Relaxed structures from a DFT study of the reaction PH3(g) → PH2* + H* (dissociative adsorption; PH2 goes to the Si atom and H to the Ge atom) at two neighbouring rebonded atoms at a step's foot (bare Si and bare Ge) on otherwise H-covered Si(001)-2×1 with rebonded SB steps

They can include metastable forms and reference structures, such as a clean host or a free molecule. Learned potentials proposed many of the starting structures, and made any amorphous part.

A slab (GeH93PSi203), relaxed in r2SCAN+rVV10 with the first 128 atoms held:
298
Lattice="15.3748 0 0 0 30.7495 0 0 0 25" pbc="T T F"
H 1.922 0.789 6
H 5.766 0.789 6
H 9.609 0.789 6
H 13.453 0.789 6
H 1.922 3.055 6
H 5.766 3.055 6
H 9.609 3.055 6
H 13.453 3.055 6
H 1.922 4.633 6
H 5.766 4.633 6
H 9.609 4.633 6
H 13.453 4.633 6
H 1.922 6.899 6
H 5.766 6.899 6
H 9.609 6.899 6
H 13.453 6.899 6
H 1.922 8.476 6
H 5.766 8.476 6
H 9.609 8.476 6
H 13.453 8.476 6
H 1.922 10.742 6
H 5.766 10.742 6
H 9.609 10.742 6
H 13.453 10.742 6
H 1.922 12.32 6
H 5.766 12.32 6
H 9.609 12.32 6
H 13.453 12.32 6
H 1.922 14.586 6
H 5.766 14.586 6
H 9.609 14.586 6
H 13.453 14.586 6
H 1.922 16.164 6
H 5.766 16.164 6
H 9.609 16.164 6
H 13.453 16.164 6
H 1.922 18.43 6
H 5.766 18.43 6
H 9.609 18.43 6
H 13.453 18.43 6
H 1.922 20.007 6
H 5.766 20.007 6
H 9.609 20.007 6
H 13.453 20.007 6
H 1.922 22.273 6
H 5.766 22.273 6
H 9.609 22.273 6
H 13.453 22.273 6
H 1.922 23.851 6
H 5.766 23.851 6
H 9.609 23.851 6
H 13.453 23.851 6
H 1.922 26.117 6
H 5.766 26.117 6
H 9.609 26.117 6
H 13.453 26.117 6
H 1.922 27.695 6
H 5.766 27.695 6
H 9.609 27.695 6
H 13.453 27.695 6
H 1.922 29.961 6
H 5.766 29.961 6
H 9.609 29.961 6
H 13.453 29.961 6
Si 1.922 1.922 6.968
Si 5.766 1.922 6.968
Si 9.609 1.922 6.968
Si 13.453 1.922 6.968
Si 1.922 5.766 6.968
Si 5.766 5.766 6.968
Si 9.609 5.766 6.968
Si 13.453 5.766 6.968
Si 1.922 9.609 6.968
Si 5.766 9.609 6.968
Si 9.609 9.609 6.968
Si 13.453 9.609 6.968
Si 1.922 13.453 6.968
Si 5.766 13.453 6.968
Si 9.609 13.453 6.968
Si 13.453 13.453 6.968
Si 1.922 17.297 6.968
Si 5.766 17.297 6.968
Si 9.609 17.297 6.968
Si 13.453 17.297 6.968
Si 1.922 21.14 6.968
Si 5.766 21.14 6.968
Si 9.609 21.14 6.968
Si 13.453 21.14 6.968
Si 1.922 24.984 6.968
Si 5.766 24.984 6.968
Si 9.609 24.984 6.968
Si 13.453 24.984 6.968
Si 1.922 28.828 6.968
Si 5.766 28.828 6.968
Si 9.609 28.828 6.968
Si 13.453 28.828 6.968
Si 0 1.922 8.327
Si 3.844 1.922 8.327
Si 7.687 1.922 8.327
Si 11.531 1.922 8.327
Si 0 5.766 8.327
Si 3.844 5.766 8.327
Si 7.687 5.766 8.327
Si 11.531 5.766 8.327
Si 0 9.609 8.327
Si 3.844 9.609 8.327
Si 7.687 9.609 8.327
Si 11.531 9.609 8.327
Si 0 13.453 8.327
Si 3.844 13.453 8.327
Si 7.687 13.453 8.327
Si 11.531 13.453 8.327
Si 0 17.297 8.327
Si 3.844 17.297 8.327
Si 7.687 17.297 8.327
Si 11.531 17.297 8.327
Si 0 21.14 8.327
Si 3.844 21.14 8.327
Si 7.687 21.14 8.327
Si 11.531 21.14 8.327
Si 0 24.984 8.327
Si 3.844 24.984 8.327
Si 7.687 24.984 8.327
Si 11.531 24.984 8.327
Si 0 28.828 8.327
Si 3.844 28.828 8.327
Si 7.687 28.828 8.327
Si 11.531 28.828 8.327
Si -0.001 3.844 9.629
Si 3.842 3.844 9.63
Si 7.689 3.844 9.629
Si 11.533 3.844 9.629
Si 3.853 11.526 9.614
Si 7.685 11.527 9.62
Si 11.564 11.528 9.615
Si 15.337 11.527 9.624
Si 3.863 26.911 9.616
Si 7.668 26.911 9.615
Si 11.551 26.911 9.615
Si 15.355 26.911 9.615
Si 3.865 15.38 9.669
Si 7.667 15.379 9.669
Si 11.56 15.38 9.67
Si 15.345 15.379 9.67
Si 3.875 19.218 9.711
Si 7.655 19.219 9.71
Si 11.565 19.219 9.71
Si 15.341 19.219 9.71
Si 3.868 23.056 9.669
Si 7.662 23.057 9.668
Si 11.556 23.057 9.668
Si 15.35 23.057 9.668
Si 3.836 7.716 9.789
Si 7.693 7.716 9.788
Si 11.543 7.716 9.794
Si 15.365 7.718 9.795
Si 3.845 30.719 9.795
Si 7.686 30.719 9.794
Si 11.533 30.719 9.794
Si 15.372 30.719 9.794
Si 1.92 3.843 10.944
Si 5.766 3.839 10.942
Si 9.611 3.843 10.943
Si 13.453 3.846 10.946
Si 1.912 11.495 10.868
Si 9.63 11.497 10.876
Si 5.767 11.588 10.943
Si 1.922 26.94 10.869
Si 9.609 26.941 10.869
Si 13.443 11.562 10.988
Si 1.918 15.378 10.953
Si 9.613 15.376 10.955
Si 1.921 19.217 11.006
Si 9.609 19.219 11.004
Si 1.921 23.055 10.953
Si 9.609 23.057 10.952
Si 5.765 26.857 10.957
Si 13.453 26.857 10.958
Si 5.766 15.433 11.067
Si 13.452 15.412 11.082
Si 5.765 23.009 11.072
Si 13.453 23.009 11.072
Si 1.917 7.758 11.232
Si 5.765 7.758 11.222
Si 9.612 7.765 11.224
Si 5.765 19.219 11.173
Si 13.454 19.217 11.173
Si 1.921 30.679 11.234
Si 5.766 30.658 11.245
Si 9.609 30.68 11.234
Si 13.453 30.66 11.245
Si 13.455 7.802 11.258
Si 1.908 13.39 12.162
Si 9.66 13.393 12.172
Si 1.922 25.043 12.161
Si 9.609 25.044 12.16
Si 5.753 13.473 12.333
Si 1.918 17.267 12.303
Si 9.614 17.27 12.301
Si 1.921 21.167 12.304
Si 9.61 21.169 12.303
Si 5.766 24.967 12.338
Si 13.453 24.967 12.337
Si 1.92 2.009 12.429
Si 5.765 2.002 12.428
Si 9.612 2.011 12.429
Si 13.453 2.004 12.425
Si 1.918 5.679 12.427
Si 5.763 5.679 12.424
Si 9.616 5.685 12.419
Si 13.454 5.694 12.418
Si 13.425 13.46 12.36
Si 1.906 9.846 12.525
Si 9.761 9.839 12.52
Si 5.724 9.858 12.527
Si 1.922 28.588 12.525
Si 9.609 28.589 12.525
Si 13.379 9.879 12.601
Si 5.763 17.274 12.556
Si 13.451 17.269 12.551
Si 5.765 21.165 12.556
Si 13.453 21.164 12.554
Si 5.765 28.557 12.559
Si 13.453 28.558 12.559
Si 7.749 10.681 13.484
Si 7.761 13.191 13.534
Si 3.844 2.637 13.641
Si 7.687 2.639 13.641
Si 11.534 2.642 13.641
Si 15.372 2.64 13.641
Si 3.841 5.048 13.639
Si 7.691 5.051 13.629
Si 11.537 5.054 13.636
Si 15.368 5.051 13.639
Si 0.049 13.119 13.567
Si 3.773 13.14 13.566
Si 11.469 13.092 13.632
Si 0.062 25.303 13.567
Si 3.781 25.303 13.567
Si 7.75 25.305 13.566
Si 11.469 25.306 13.566
Si 3.805 10.644 13.731
Si 15.37 10.612 13.728
Si 0.023 27.802 13.736
Si 3.82 27.802 13.736
Si 7.712 27.803 13.736
Si 11.508 27.803 13.736
Si 0.112 17.177 13.803
Si 3.725 17.182 13.802
Si 7.804 17.192 13.798
Si 11.417 17.192 13.805
Si 0.115 21.255 13.803
Si 3.727 21.256 13.803
Si 7.803 21.26 13.802
Si 11.416 21.263 13.802
Ge 11.518 10.472 14.18
Si 0.702 15.058 14.895
Si 3.123 15.072 14.901
Si 8.426 15.095 14.907
Si 10.846 15.076 14.886
Si 0.711 23.369 14.9
Si 3.132 23.369 14.9
Si 8.399 23.373 14.9
Si 10.82 23.374 14.899
H -0.001 2.113 15.039
H 3.845 2.114 15.041
H 7.687 2.123 15.043
H 11.531 2.117 15.04
H 3.848 5.576 15.037
H 7.688 5.585 15.028
H 11.529 5.581 15.034
H 15.373 5.576 15.037
Si 0.712 19.216 14.979
Si 3.127 19.219 14.98
Si 8.405 19.226 14.981
Si 10.82 19.228 14.978
H 0.049 10.137 15.143
H 3.825 10.141 15.141
H 0.039 28.294 15.146
H 3.804 28.294 15.146
H 7.727 28.294 15.145
H 11.492 28.295 15.145
P 7.87 9.886 15.624
H 7.85 8.485 15.766
H 9.065 10.234 16.282
H 0.227 15.068 16.312
H 3.613 15.066 16.313
H 7.914 15.068 16.311
H 11.299 15.108 16.311
H 0.227 23.369 16.313
H 3.616 23.369 16.313
H 7.915 23.372 16.313
H 11.304 23.373 16.313
H 0.221 19.218 16.39
H 3.621 19.218 16.39
H 7.908 19.223 16.39
H 11.311 19.228 16.389
H 6.876 10.284 16.539
